Relaxed structures from a DFT study of C on P's site at the intrinsic stacking fault on (111) in GaP (F-43m)

They can include metastable forms, forms that only their symmetry keeps from distorting, and reference structures, such as a clean host or a free molecule. Many lattices were held, and may come from another functional. Learned potentials proposed many of the starting structures, and made any amorphous part.

A periodic cell with the fault and a point defect at one site (1 C, 96 Ga and 95 P atoms, charge -1), relaxed in r2SCAN:
192
Lattice="11.5961 -6.695 0 0 13.3901 0 0 0 25.2799" pbc="T T T"
P 5.805 -3.352 2.361
P 9.665 -3.348 2.359
P 0 -0.001 2.357
P 3.864 -0.002 2.359
P 7.731 0 2.352
P 1.931 3.346 2.359
P 5.791 3.343 2.36
P 9.663 3.348 2.358
P 0 6.702 2.361
P 3.865 6.694 2.351
P 7.732 6.693 2.358
P 1.933 10.043 2.358
Ga 5.8 -1.118 3.15
Ga 9.664 -1.114 3.15
Ga 7.729 2.231 3.149
Ga 1.932 5.58 3.15
Ga 5.797 5.577 3.149
Ga 3.868 8.925 3.149
Ga 7.739 -4.468 3.166
Ga 1.931 -1.116 3.158
Ga 0 2.229 3.158
Ga 3.858 2.227 3.165
Ga 9.666 5.58 3.158
Ga 0 8.935 3.165
P 7.748 -4.473 5.535
P 1.93 -1.114 5.523
P 5.801 -1.119 5.513
P 9.665 -1.113 5.513
P 0.001 2.228 5.523
P 3.849 2.222 5.535
P 7.728 2.231 5.513
P 1.932 5.582 5.513
P 5.796 5.576 5.513
P 9.667 5.581 5.523
P 0.001 8.945 5.535
P 3.87 8.925 5.513
Ga 3.866 -2.232 6.308
Ga 7.735 -2.234 6.31
Ga 5.795 1.113 6.31
Ga 9.664 1.12 6.31
Ga 0 4.463 6.308
Ga 3.862 4.461 6.31
Ga 7.732 4.463 6.308
Ga 1.934 7.815 6.31
Ga 5.803 7.808 6.31
Ga 9.685 -5.591 6.357
Ga 1.913 1.104 6.357
Ga 0.001 11.181 6.356
P 9.709 -5.605 8.724
P 3.866 -2.231 8.666
P 7.739 -2.233 8.671
P 1.889 1.09 8.724
P 5.795 1.111 8.671
P 9.663 1.122 8.671
P 0.001 4.462 8.666
P 3.86 4.462 8.671
P 7.733 4.464 8.666
P 1.936 7.816 8.671
P 5.804 7.806 8.671
P 0.001 11.209 8.723
Ga 9.669 -3.361 9.471
Ga 5.8 -3.348 9.456
Ga 3.853 0.003 9.471
Ga 7.732 0 9.467
Ga 1.93 3.334 9.471
Ga 5.798 3.347 9.456
Ga 9.674 3.358 9.471
Ga 0.002 6.696 9.456
Ga 3.867 6.695 9.467
Ga 7.746 6.698 9.471
Ga 1.925 10.053 9.47
Ga 0.001 -0.001 9.794
P 5.807 -3.352 11.83
P 9.695 -3.412 11.84
C 0.001 0 11.837
P 3.795 0.006 11.839
P 7.732 0 11.843
P 1.902 3.282 11.84
P 5.791 3.343 11.83
P 9.707 3.408 11.839
P 0.001 6.705 11.83
P 3.867 6.694 11.843
P 7.804 6.701 11.84
P 1.893 10.102 11.839
Ga 9.933 -5.734 12.518
Ga 1.665 0.961 12.518
Ga 0.002 11.469 12.516
Ga 7.764 -2.262 12.614
Ga 3.864 -2.23 12.6
Ga 5.756 1.103 12.614
Ga 9.675 1.16 12.614
Ga 3.834 4.432 12.614
Ga 0.001 4.46 12.601
Ga 7.735 4.465 12.6
Ga 5.842 7.798 12.614
Ga 1.924 7.854 12.614
P 9.698 -5.599 14.941
P 1.899 1.096 14.94
P 0.001 11.198 14.94
P 3.87 -2.234 14.987
P 7.74 -2.238 14.995
P 5.789 1.112 14.995
P 9.665 1.127 14.995
P 0.001 4.468 14.987
P 3.857 4.456 14.995
P 7.728 4.461 14.986
P 1.932 7.821 14.995
P 5.808 7.806 14.996
Ga 9.675 -3.375 15.756
Ga 5.8 -3.348 15.778
Ga 0.001 0 15.815
Ga 3.837 0.004 15.756
Ga 7.731 0 15.773
Ga 1.922 3.32 15.756
Ga 5.798 3.347 15.778
Ga 9.683 3.371 15.756
Ga 0.001 6.697 15.778
Ga 3.866 6.695 15.774
Ga 7.761 6.699 15.756
Ga 1.915 10.066 15.756
P 9.666 -3.355 18.138
P 3.858 0.001 18.137
P 7.731 -0.001 18.147
P 1.93 3.34 18.138
P 9.668 3.353 18.137
P 3.865 6.694 18.147
P 7.739 6.695 18.138
P 1.928 10.048 18.137
P 5.799 -3.349 18.15
P 0 0 18.178
P 5.797 3.347 18.15
P 0 6.695 18.15
Ga 7.735 -4.466 18.934
Ga 1.934 -1.117 18.946
Ga 5.792 -1.113 18.93
Ga 9.663 -1.123 18.931
Ga 0 2.233 18.946
Ga 3.862 2.229 18.934
Ga 7.736 2.234 18.93
Ga 1.933 5.572 18.931
Ga 5.804 5.582 18.93
Ga 9.662 5.578 18.946
Ga 0 8.931 18.934
Ga 3.86 8.929 18.93
P 7.731 -4.464 21.308
P 1.935 -1.118 21.318
P 5.796 -1.116 21.307
P 9.664 -1.118 21.307
P 0 2.234 21.318
P 3.864 2.23 21.308
P 7.731 2.232 21.307
P 1.932 5.577 21.307
P 5.799 5.579 21.307
P 9.661 5.577 21.318
P 0 8.927 21.308
P 3.864 8.927 21.307
Ga 9.663 -5.579 22.105
Ga 3.868 -2.234 22.107
Ga 7.73 -2.232 22.099
Ga 1.933 1.115 22.105
Ga 5.798 1.115 22.099
Ga 9.663 1.115 22.099
Ga 0 4.465 22.107
Ga 3.866 4.463 22.099
Ga 7.729 4.461 22.107
Ga 1.932 7.81 22.099
Ga 5.798 7.81 22.099
Ga 0 11.157 22.105
P 9.663 -5.58 24.475
P 3.868 -2.234 24.479
P 7.731 -2.233 24.471
P 1.933 1.115 24.475
P 5.797 1.115 24.471
P 9.663 1.116 24.471
P 0 4.466 24.479
P 3.865 4.462 24.471
P 7.728 4.461 24.478
P 1.932 7.811 24.471
P 5.799 7.81 24.471
P 0 11.157 24.475
Ga 5.802 -3.351 25.271
Ga 9.663 -3.348 25.27
Ga 0 -0.001 25.269
Ga 3.865 -0.001 25.27
Ga 7.731 0 25.264
Ga 1.933 3.347 25.27
Ga 5.794 3.345 25.271
Ga 9.663 3.347 25.27
Ga 0 6.699 25.271
Ga 3.865 6.694 25.264
Ga 7.731 6.694 25.27
Ga 1.933 10.042 25.27

A periodic cell with the fault and a point defect at one site (1 C, 96 Ga and 95 P atoms, charge -1), relaxed in r2SCAN:
192
Lattice="11.5961 -6.695 0 0 13.3901 0 0 0 25.2799" pbc="T T T"
P 9.663 -3.348 2.346
P 5.799 3.347 2.346
P 1.933 10.041 2.346
P 5.799 -3.348 2.352
P 0 -0.001 2.35
P 3.866 -0.001 2.35
P 7.732 -0.002 2.351
P 1.933 3.347 2.35
P 9.662 3.347 2.351
P 0 6.696 2.352
P 3.865 6.696 2.352
P 7.73 6.693 2.351
Ga 7.733 -4.465 3.146
Ga 5.798 -1.116 3.145
Ga 9.665 -1.118 3.146
Ga -0.001 2.232 3.143
Ga 3.867 2.232 3.143
Ga 7.729 2.23 3.146
Ga 1.933 5.579 3.145
Ga 5.796 5.578 3.146
Ga 9.664 5.579 3.145
Ga 0 8.928 3.146
Ga 3.865 8.928 3.146
Ga 1.933 12.273 3.143
P 7.734 -4.465 5.515
P 1.933 -1.115 5.511
P 5.798 -1.116 5.513
P 9.668 -1.118 5.515
P 0 2.231 5.512
P 3.866 2.232 5.512
P 7.727 2.23 5.515
P 1.932 5.58 5.513
P 5.794 5.577 5.515
P 9.664 5.58 5.513
P 0 8.931 5.515
P 3.866 8.932 5.515
Ga 9.669 -5.581 6.316
Ga 3.865 -2.225 6.316
Ga 7.732 -2.231 6.307
Ga 1.934 1.117 6.307
Ga 5.793 1.113 6.316
Ga 9.663 1.116 6.307
Ga 0.005 4.46 6.316
Ga 3.86 4.461 6.316
Ga 7.731 4.464 6.307
Ga 1.933 7.812 6.307
Ga 5.798 7.811 6.307
Ga 0.001 11.164 6.316
P 9.675 -5.582 8.682
P 3.864 -2.218 8.682
P 7.73 -2.23 8.67
P 1.933 1.117 8.67
P 5.787 1.113 8.682
P 9.664 1.117 8.67
P 0.01 4.456 8.682
P 3.856 4.456 8.682
P 7.732 4.465 8.67
P 1.933 7.81 8.669
P 5.798 7.812 8.67
P 0.003 11.171 8.682
Ga 5.795 -3.344 9.471
Ga 9.663 -3.346 9.47
Ga 0.02 0.012 9.514
Ga 3.847 0.012 9.514
Ga 7.727 0.003 9.471
Ga 1.933 3.327 9.514
Ga 5.799 3.349 9.471
Ga 9.668 3.351 9.471
Ga 0 6.692 9.471
Ga 3.866 6.692 9.471
Ga 7.735 6.698 9.471
Ga 1.933 10.043 9.47
P 5.794 -3.345 11.843
P 9.665 -3.347 11.839
P 7.726 0.004 11.843
P 5.798 3.348 11.839
P 9.669 3.351 11.843
P 0 6.691 11.843
P 3.866 6.69 11.843
P 7.736 6.699 11.843
P 1.933 10.044 11.839
P 0.044 0.026 11.892
P 3.823 0.026 11.892
P 1.933 3.299 11.892
Ga 9.677 -5.581 12.645
Ga 3.861 -2.219 12.645
Ga 7.731 -2.231 12.633
Ga 5.785 1.114 12.645
Ga 9.663 1.117 12.638
Ga 0.009 4.454 12.645
Ga 3.857 4.454 12.645
Ga 7.731 4.464 12.634
Ga 1.933 7.812 12.633
Ga 5.799 7.811 12.638
Ga 0.005 11.172 12.645
Ga 1.933 1.117 12.958
P 9.737 -5.584 15.014
P 3.834 -2.166 15.013
P 7.723 -2.227 15.008
C 1.934 1.118 15.003
P 5.726 1.112 15.014
P 9.663 1.116 15.012
P 0.041 4.404 15.013
P 3.826 4.404 15.014
P 7.74 4.469 15.008
P 1.933 7.801 15.008
P 5.799 7.811 15.012
P 0.032 11.224 15.013
Ga 0.272 0.157 15.68
Ga 3.597 0.156 15.681
Ga 1.934 3.038 15.681
Ga 5.764 -3.319 15.781
Ga 9.667 -3.349 15.774
Ga 7.689 0.016 15.781
Ga 5.796 3.347 15.774
Ga 9.699 3.376 15.781
Ga 0.007 6.652 15.781
Ga 3.858 6.652 15.781
Ga 7.774 6.711 15.781
Ga 1.933 10.047 15.774
P 0.031 0.017 18.088
P 3.835 0.017 18.089
P 1.933 3.312 18.089
P 9.67 -3.352 18.151
P 5.792 -3.344 18.15
P 7.724 0.003 18.15
P 5.793 3.344 18.151
P 9.671 3.351 18.15
P 0 6.687 18.15
P 3.865 6.687 18.15
P 7.738 6.699 18.15
P 1.933 10.05 18.151
Ga 7.733 -4.457 18.931
Ga 1.933 -1.096 18.931
Ga 5.765 -1.097 18.898
Ga 9.658 -1.121 18.931
Ga 0.018 2.221 18.931
Ga 3.849 2.222 18.932
Ga 7.73 2.238 18.931
Ga 1.933 5.541 18.898
Ga 5.804 5.575 18.931
Ga 9.697 5.598 18.897
Ga 0.007 8.924 18.931
Ga 3.859 8.924 18.931
P 7.729 -4.462 21.306
P 1.932 -1.116 21.307
P 5.787 -1.111 21.284
P 9.661 -1.117 21.306
P 0.001 2.23 21.307
P 3.865 2.23 21.307
P 7.732 2.233 21.306
P 1.932 5.566 21.285
P 5.8 5.578 21.306
P 9.674 5.584 21.284
P 0.001 8.923 21.306
P 3.864 8.924 21.306
Ga 9.665 -5.58 22.092
Ga 3.864 -2.231 22.092
Ga 7.721 -2.227 22.085
Ga 1.933 1.115 22.098
Ga 5.796 1.115 22.092
Ga 9.663 1.115 22.095
Ga 0 4.46 22.092
Ga 3.864 4.461 22.092
Ga 7.741 4.468 22.084
Ga 1.933 7.798 22.085
Ga 5.798 7.81 22.095
Ga 0.001 11.159 22.092
P 3.866 -2.233 24.466
P 7.727 -2.231 24.461
P 1.932 1.115 24.47
P 5.799 1.114 24.466
P 9.663 1.115 24.469
P 0 4.463 24.466
P 3.865 4.463 24.466
P 7.734 4.464 24.461
P 1.932 7.805 24.461
P 5.798 7.81 24.469
P 9.663 7.809 24.466
P -0.001 11.157 24.466
Ga 5.798 -3.348 25.26
Ga 9.661 -3.347 25.254
Ga 3.866 -0.001 25.259
Ga 7.731 -0.001 25.26
Ga 1.933 3.347 25.26
Ga 5.8 3.348 25.253
Ga 9.663 3.347 25.26
Ga 0 6.694 25.26
Ga 3.865 6.694 25.26
Ga 7.731 6.694 25.26
Ga 1.933 10.039 25.254
Ga 0 13.389 25.26

A periodic cell with the fault and a point defect at one site (1 C, 96 Ga and 95 P atoms, charge -1), relaxed in r2SCAN:
192
Lattice="11.5961 -6.695 0 0 13.3901 0 0 0 25.2799" pbc="T T T"
Ga 9.671 -3.352 0.01
Ga 0.002 0.001 0.001
Ga 3.863 0.001 0.001
Ga 1.932 3.346 0.001
Ga 5.79 3.343 0.01
Ga 1.932 10.052 0.01
P 9.68 -3.357 2.379
P 5.8 -3.347 2.358
P 0.003 0.002 2.367
P 3.863 0.002 2.366
P 7.732 -0.002 2.358
P 1.933 3.345 2.366
P 5.782 3.338 2.38
P 9.661 3.348 2.358
P 0.001 6.697 2.358
P 3.864 6.697 2.358
P 7.73 6.693 2.358
P 1.933 10.062 2.379
Ga 7.734 -4.464 3.154
Ga 1.933 -1.092 3.199
Ga 5.796 -1.114 3.156
Ga 9.666 -1.118 3.154
Ga 0.021 2.22 3.199
Ga 3.845 2.22 3.199
Ga 7.728 2.231 3.154
Ga 1.933 5.577 3.156
Ga 5.796 5.578 3.154
Ga 9.666 5.58 3.156
Ga 0.001 8.93 3.154
Ga 3.865 8.93 3.154
P 7.732 -4.463 5.516
P 5.789 -1.11 5.516
P 9.665 -1.116 5.516
P 7.729 2.232 5.516
P 1.933 5.568 5.516
P 5.798 5.578 5.516
P 9.674 5.586 5.516
P 0 8.928 5.516
P 3.866 8.928 5.516
P 1.933 -1.063 5.567
P 0.046 2.205 5.567
P 3.819 2.206 5.567
Ga 9.677 -5.564 6.311
Ga 7.723 -2.226 6.295
Ga 11.591 -2.25 6.311
Ga 5.785 1.13 6.311
Ga 9.663 1.116 6.307
Ga 3.872 4.445 6.311
Ga 7.741 4.469 6.295
Ga 1.934 7.801 6.295
Ga 5.799 7.811 6.307
Ga 0.02 11.162 6.311
Ga 3.847 11.163 6.311
Ga 1.933 1.116 6.63
P 9.735 -5.587 8.667
P 3.837 -2.165 8.668
P 7.723 -2.227 8.658
C 1.933 1.116 8.665
P 5.727 1.108 8.667
P 9.664 1.116 8.671
P 0.044 4.405 8.668
P 3.823 4.406 8.667
P 7.739 4.468 8.658
P 1.933 7.801 8.658
P 5.798 7.812 8.671
P 0.03 11.225 8.667
Ga 0.268 0.155 9.343
Ga 3.598 0.156 9.343
Ga 1.934 3.038 9.344
Ga 5.767 -3.316 9.441
Ga 9.668 -3.35 9.424
Ga 7.689 0.013 9.441
Ga 5.794 3.345 9.425
Ga 9.696 3.378 9.441
Ga 0.011 6.652 9.441
Ga 3.856 6.653 9.441
Ga 7.773 6.708 9.441
Ga 1.933 10.048 9.424
P 5.791 -3.341 11.822
P 9.661 -3.346 11.812
P 0.035 0.02 11.768
P 3.831 0.02 11.768
P 7.722 0.005 11.822
P 1.933 3.307 11.768
P 5.801 3.349 11.812
P 9.672 3.354 11.822
P 0.002 6.686 11.822
P 3.865 6.685 11.822
P 7.74 6.699 11.822
P 1.933 10.04 11.812
Ga 9.693 -5.584 12.587
Ga 3.856 -2.204 12.588
Ga 7.731 -2.231 12.609
Ga 1.933 1.116 12.649
Ga 5.769 1.111 12.588
Ga 9.664 1.116 12.607
Ga 0.02 4.441 12.588
Ga 3.846 4.441 12.588
Ga 7.732 4.464 12.608
Ga 1.933 7.81 12.609
Ga 5.799 7.811 12.607
Ga 0.011 11.186 12.587
P 9.671 -5.582 14.981
P 3.865 -2.224 14.981
P 7.733 -2.233 14.993
P 1.933 1.116 15.023
P 5.792 1.113 14.981
P 9.664 1.116 14.992
P 0.007 4.46 14.981
P 3.86 4.459 14.981
P 7.729 4.462 14.992
P 1.933 7.813 14.993
P 5.799 7.811 14.993
P 0.001 11.166 14.981
Ga 9.67 -3.351 15.775
Ga 5.795 -3.344 15.779
Ga 3.868 -0.001 15.793
Ga 7.727 0.002 15.777
Ga 1.933 3.35 15.793
Ga 5.793 3.344 15.776
Ga 9.668 3.351 15.777
Ga 0.002 6.691 15.779
Ga 3.865 6.69 15.778
Ga 7.736 6.697 15.777
Ga 11.595 6.694 15.794
Ga 1.933 10.05 15.775
P 9.665 -3.348 18.149
P 5.797 3.347 18.15
P 1.933 10.044 18.15
P 5.797 -3.347 18.153
P 3.868 -0.002 18.164
P 7.73 0 18.152
P 9.664 3.348 18.152
P 1.933 3.35 18.164
P 0 6.694 18.153
P 3.865 6.694 18.152
P 7.732 6.695 18.152
P 11.593 6.693 18.164
Ga 7.732 -4.463 18.943
Ga 1.933 -1.117 18.95
Ga 9.663 -1.117 18.943
Ga -0.001 2.232 18.95
Ga 3.866 2.232 18.949
Ga 7.73 2.232 18.943
Ga 5.798 5.579 18.943
Ga 0.001 8.927 18.943
Ga 3.865 8.927 18.943
Ga 5.801 -1.117 18.952
Ga 1.933 5.582 18.952
Ga 9.661 5.578 18.952
P 7.731 -4.464 21.316
P 1.932 -1.117 21.32
P 5.801 -1.117 21.323
P 9.664 -1.117 21.315
P -0.001 2.232 21.32
P 3.866 2.232 21.32
P 7.729 2.231 21.315
P 1.932 5.583 21.323
P 5.797 5.578 21.315
P 9.66 5.577 21.323
P 0 8.927 21.316
P 3.865 8.928 21.316
Ga 9.663 -5.579 22.115
Ga 3.866 -2.232 22.114
Ga 7.735 -2.234 22.116
Ga 1.933 1.116 22.113
Ga 5.798 1.116 22.114
Ga 9.663 1.116 22.109
Ga 0 4.463 22.114
Ga 3.865 4.464 22.114
Ga 7.727 4.461 22.116
Ga 1.933 7.815 22.116
Ga 5.798 7.811 22.109
Ga 0 11.158 22.115
P 9.664 -5.58 24.483
P 3.866 -2.231 24.483
P 7.738 -2.235 24.485
P 1.932 1.116 24.48
P 5.797 1.115 24.483
P 9.663 1.116 24.477
P 0.001 4.463 24.483
P 3.864 4.463 24.483
P 7.723 4.459 24.485
P 1.933 7.819 24.485
P 5.798 7.811 24.477
P -0.001 11.16 24.483
Ga 5.8 -3.347 25.274
Ga 7.731 -0.001 25.274
Ga 9.661 3.347 25.275
Ga 0.001 6.697 25.274
Ga 3.865 6.697 25.275
Ga 7.73 6.693 25.275

A periodic cell with the fault and a point defect at one site (1 C, 96 Ga and 95 P atoms, charge -1), relaxed in r2SCAN:
192
Lattice="11.5961 -6.695 0 0 13.3901 0 0 0 25.2799" pbc="T T T"
P 5.795 -3.346 2.337
P 9.665 -3.348 2.342
P 0.001 -0.001 2.347
P 3.867 -0.001 2.342
P 7.732 -0.001 2.346
P 1.934 3.347 2.342
P 5.803 3.349 2.337
P 9.664 3.346 2.342
P 0.001 6.689 2.337
P 3.867 6.694 2.346
P 7.732 6.694 2.342
P 1.935 10.041 2.342
Ga 7.73 -4.463 3.13
Ga 1.935 -1.117 3.136
Ga 5.799 -1.117 3.137
Ga 9.665 -1.117 3.137
Ga 0.001 2.232 3.136
Ga 3.869 2.232 3.13
Ga 7.732 2.232 3.137
Ga 1.933 5.578 3.137
Ga 5.8 5.578 3.137
Ga 9.664 5.578 3.136
Ga 0.001 8.923 3.13
Ga 3.867 8.927 3.137
P 7.731 -4.463 5.502
P 1.934 -1.116 5.507
P 5.799 -1.118 5.508
P 9.666 -1.116 5.508
P 0.001 2.232 5.507
P 3.868 2.232 5.502
P 7.731 2.232 5.508
P 1.932 5.579 5.508
P 5.799 5.577 5.508
P 9.664 5.579 5.507
P 0.001 8.925 5.502
P 3.868 8.927 5.508
Ga 9.663 -5.579 6.298
Ga 3.865 -2.231 6.305
Ga 7.734 -2.233 6.301
Ga 1.935 1.116 6.299
Ga 5.798 1.115 6.301
Ga 9.664 1.117 6.301
Ga 0.001 4.462 6.305
Ga 3.865 4.462 6.301
Ga 7.733 4.464 6.304
Ga 1.934 7.812 6.301
Ga 5.801 7.81 6.301
Ga 0.001 11.157 6.298
P 9.665 -5.579 8.666
P 3.863 -2.23 8.673
P 7.733 -2.234 8.669
P 1.933 1.116 8.666
P 5.796 1.115 8.669
P 9.665 1.119 8.669
P 0.001 4.461 8.673
P 3.864 4.461 8.669
P 7.734 4.465 8.673
P 1.932 7.814 8.669
P 5.802 7.81 8.669
P 0.001 11.159 8.666
Ga 9.665 -3.352 9.477
Ga 5.798 -3.347 9.468
Ga 0.001 0 9.468
Ga 3.862 0.002 9.477
Ga 7.731 0 9.465
Ga 1.933 3.343 9.477
Ga 5.8 3.348 9.468
Ga 9.668 3.351 9.477
Ga 0.001 6.694 9.468
Ga 3.866 6.695 9.465
Ga 7.736 6.697 9.477
Ga 1.929 10.046 9.477
P 5.796 -3.346 11.842
P 0 0.001 11.841
P 7.731 0.001 11.84
P 5.8 3.349 11.842
P 0 6.693 11.842
P 3.865 6.695 11.84
P 9.665 -3.359 11.855
P 3.854 0.005 11.855
P 1.931 3.336 11.855
P 9.673 3.355 11.855
P 7.742 6.7 11.855
P 1.923 10.05 11.855
Ga 3.863 -2.23 12.649
Ga 7.732 -2.233 12.643
Ga 5.796 1.116 12.643
Ga 9.664 1.119 12.643
Ga 0 4.461 12.649
Ga 3.863 4.462 12.643
Ga 7.733 4.465 12.649
Ga 1.932 7.814 12.644
Ga 5.8 7.811 12.643
Ga 9.682 -5.59 12.687
Ga 1.914 1.105 12.687
Ga 0 11.18 12.687
P 3.855 -2.225 15.019
P 7.73 -2.233 15.015
P 5.797 1.118 15.015
P 9.665 1.117 15.015
P 0 4.451 15.019
P 3.866 4.462 15.015
P 7.741 4.47 15.019
P 1.931 7.812 15.015
P 5.799 7.813 15.015
P 9.708 -5.605 15.064
P 1.888 1.09 15.064
P 0 11.211 15.064
Ga 9.656 -3.365 15.813
Ga 5.789 -3.341 15.801
Ga 3.854 0.016 15.813
Ga 7.731 0.001 15.806
Ga 1.94 3.329 15.813
Ga 5.808 3.354 15.801
Ga 9.683 3.351 15.813
Ga 0 6.684 15.801
Ga 3.865 6.695 15.806
Ga 7.743 6.712 15.813
Ga 1.913 10.046 15.813
Ga 0 0 16.125
P 9.705 -3.407 18.17
P 5.79 -3.343 18.164
C 0.001 -0.001 18.161
P 3.794 -0.007 18.17
P 7.731 0.001 18.169
P 1.891 3.288 18.17
P 5.806 3.352 18.164
P 9.694 3.414 18.17
P 0 6.686 18.164
P 3.865 6.694 18.169
P 7.802 6.689 18.17
P 1.903 10.108 18.17
Ga 1.667 -0.962 18.836
Ga 0 1.922 18.836
Ga 9.932 5.735 18.836
Ga 7.736 -4.466 18.928
Ga 9.672 -1.159 18.936
Ga 5.758 -1.101 18.936
Ga 3.861 2.229 18.927
Ga 7.765 2.261 18.936
Ga 1.925 5.535 18.936
Ga 5.839 5.594 18.936
Ga 0 8.933 18.927
Ga 3.832 8.955 18.936
P 1.903 -1.1 21.245
P 0.001 2.195 21.245
P 9.695 5.597 21.245
P 7.737 -4.467 21.306
P 5.792 -1.112 21.307
P 9.664 -1.124 21.306
P 3.86 2.227 21.306
P 7.738 2.236 21.306
P 1.933 5.57 21.306
P 5.805 5.582 21.306
P 0.001 8.932 21.306
P 3.859 8.93 21.306
Ga 9.681 -5.589 22.088
Ga 3.834 -2.214 22.055
Ga 7.726 -2.236 22.088
Ga 1.917 1.105 22.088
Ga 5.798 1.122 22.088
Ga 9.67 1.113 22.088
Ga 0 4.424 22.054
Ga 3.871 4.458 22.088
Ga 7.764 4.482 22.054
Ga 1.927 7.807 22.088
Ga 5.8 7.817 22.088
Ga 0.001 11.177 22.088
P 3.855 -2.227 24.441
P 0.001 4.449 24.44
P 7.743 4.469 24.44
P 9.666 -5.581 24.463
P 7.729 -2.232 24.463
P 1.933 1.114 24.463
P 5.8 1.117 24.463
P 9.665 1.113 24.463
P 3.869 4.463 24.463
P 1.932 7.807 24.463
P 5.797 7.812 24.463
P 0.001 11.158 24.463
Ga 5.789 -3.343 25.24
Ga 9.665 -3.35 25.248
Ga 3.865 -0.001 25.248
Ga 1.933 3.345 25.248
Ga 9.665 3.348 25.248
Ga 5.809 3.353 25.24
Ga 0.001 6.682 25.24
Ga 7.734 6.694 25.248
Ga 1.933 10.043 25.248
Ga 0.001 -0.001 25.255
Ga 7.732 -0.001 25.252
Ga 3.866 6.694 25.252
